Relaxed point defects in Mg6Pt5Zn (P2/m)

Each is one defect in a periodic cell, named by the atoms that it adds and removes. Nearby atoms may have rearranged, and its site needn't be the most stable one. Unless it was free, the lattice is the bulk crystal's, which may come from another functional.

One interstitial H atom (HMg12Pt10Zn2), relaxed in r2SCAN with the lattice free:
25
Lattice="0 -11.8418 0 -4.654 -17.7627 -0.0577 1.1332 17.7627 -6.902" pbc="T T T"
Pt -2.962 -2.973 -4.893
Pt -3.045 -11.859 -4.764
Pt -3.01 -8.894 -4.837
Pt -3.045 -5.929 -4.764
Mg -0.69 -4.466 -4.553
Mg -0.69 -1.48 -4.553
Mg -0.727 1.43 -4.583
Mg -0.727 4.466 -4.583
H 0.528 2.948 -3.497
Mg -2.871 -16.333 -2.468
Mg -2.871 -13.296 -2.468
Mg -2.907 -10.387 -2.498
Mg -2.907 -7.4 -2.498
Pt -0.552 -5.938 -2.287
Pt -0.552 -0.008 -2.287
Pt -0.635 -8.894 -2.158
Pt -0.588 -2.973 -2.214
Zn -2.365 -20.735 -0.074
Pt -2.365 -17.769 -0.074
Zn -2.365 -14.815 -0.074
Pt -2.365 -11.86 -0.074
Mg -0.042 -4.503 -0.06
Mg -0.042 -1.442 -0.06
Mg -0.035 -10.424 -0.031
Mg -0.035 -7.363 -0.031

One Zn vacancy (Mg24Pt20Zn3), relaxed in r2SCAN:
47
Lattice="-9.2768 0 -0.1187 -3.5119 5.9231 -6.9142 -7.0238 0 -13.8283" pbc="T T T"
Pt -10.054 5.908 -18.493
Mg -16.972 4.446 -18.419
Mg -12.373 4.482 -18.422
Mg -14.424 4.452 -16.256
Pt -12.109 2.962 -16.185
Mg -9.839 4.45 -16.247
Pt -16.765 5.889 -16.178
Pt -16.777 2.962 -16.071
Pt -9.343 0.106 -13.858
Mg -16.152 1.482 -13.885
Mg -11.811 1.482 -13.95
Zn -9.343 2.962 -13.858
Mg -16.152 4.442 -13.885
Mg -11.811 4.442 -13.95
Pt -9.343 5.817 -13.858
Pt -11.186 2.962 -11.763
Pt -11.198 0.034 -11.657
Pt -11.198 5.889 -11.657
Mg -13.539 1.471 -11.578
Mg -13.539 4.452 -11.578
Mg -8.847 1.473 -11.469
Pt -6.577 2.962 -11.531
Mg -8.847 4.45 -11.469
Mg -10.991 1.477 -9.415
Mg -10.991 4.446 -9.415
Mg -6.312 1.441 -9.294
Mg -6.312 4.482 -9.294
Pt -8.632 0.015 -9.223
Pt -13.316 2.962 -9.236
Pt -8.632 5.908 -9.223
Pt -8.673 2.962 -9.116
Pt -10.469 0.167 -7.003
Zn -10.469 2.962 -7.003
Pt -10.469 5.756 -7.003
Mg -8.098 1.428 -6.949
Mg -3.564 1.428 -6.939
Zn -5.831 2.962 -6.944
Mg -8.098 4.496 -6.949
Mg -3.564 4.496 -6.939
Pt -7.623 2.962 -4.771
Pt -2.989 2.962 -4.772
Pt -3.03 0.015 -4.665
Mg -5.35 1.441 -4.593
Mg -9.948 1.477 -4.591
Mg -7.4 1.471 -2.428
Mg -2.815 1.473 -2.419
Pt -9.741 0.034 -2.349

One Pt vacancy (Mg24Pt19Zn4), relaxed in r2SCAN:
47
Lattice="-9.2768 0 -0.1187 -3.5119 5.9231 -6.9142 -7.0238 0 -13.8283" pbc="T T T"
Mg -17.002 4.436 -18.415
Mg -12.329 4.461 -18.369
Mg -14.519 4.469 -16.339
Mg -9.867 4.447 -16.241
Pt -16.823 2.94 -16.078
Pt -12.217 2.96 -16.036
Mg -16.235 1.425 -13.907
Mg -11.728 1.425 -13.928
Zn -9.343 2.89 -13.858
Zn -13.981 3.172 -13.917
Mg -11.63 4.496 -13.884
Mg -7.056 4.496 -13.832
Pt -11.14 2.94 -11.757
Pt -11.214 0 -11.701
Pt -6.469 2.96 -11.68
Pt -6.52 0 -11.565
Mg -13.49 1.487 -11.501
Mg -8.817 1.462 -11.455
Mg -8.819 4.447 -11.475
Mg -13.444 4.469 -11.496
Mg -11.007 1.454 -9.424
Mg -10.961 4.436 -9.42
Pt -13.306 0 -9.273
Mg -6.355 1.476 -9.327
Mg -6.357 4.461 -9.347
Pt -8.675 0 -9.203
Pt -13.311 2.984 -9.164
Pt -8.705 2.963 -9.121
Pt -10.469 0 -7.003
Mg -8.118 1.427 -6.97
Zn -10.469 2.751 -7.003
Mg -12.723 4.498 -6.993
Mg -8.216 4.498 -7.013
Pt -5.831 0 -6.944
Mg -3.544 1.427 -6.918
Zn -5.831 3.033 -6.944
Pt -7.628 2.984 -4.843
Pt -2.957 2.963 -4.766
Pt -7.633 0 -4.733
Pt -2.987 0 -4.685
Mg -9.932 1.454 -4.582
Mg -5.307 1.476 -4.561
Mg -7.449 1.487 -2.506
Mg -2.845 1.462 -2.433
Pt -9.725 0 -2.305
Pt -5.142 0 -2.323
Pt -2.319 0 -0.03
